Relaxed surfaces of BaRb2Ti2O6 (I4/mmm)

Miller indices refer to the conventional cell with roughly a = 4.0 Å, c = 22.1 Å. A slab's termination, or an adsorbate's site, needn't be the most stable one. Unless it was free, the lattice is the bulk crystal's, which may come from another functional.

A (001) slab (1 Ba, 6 O, 2 Rb and 2 Ti atoms), relaxed in r2SCAN:
11
Lattice="3.9205 0 0 0 3.9205 0 0 0 24.6513" pbc="T T F"
Rb 0 0 7.961
O 1.96 1.96 8.273
Ti 1.96 1.96 9.989
O 1.96 0 10.463
O 0 1.96 10.463
Ba 0 0 12.326
O 1.96 0 14.189
O 0 1.96 14.189
Ti 1.96 1.96 14.662
O 1.96 1.96 16.378
Rb 0 0 16.69
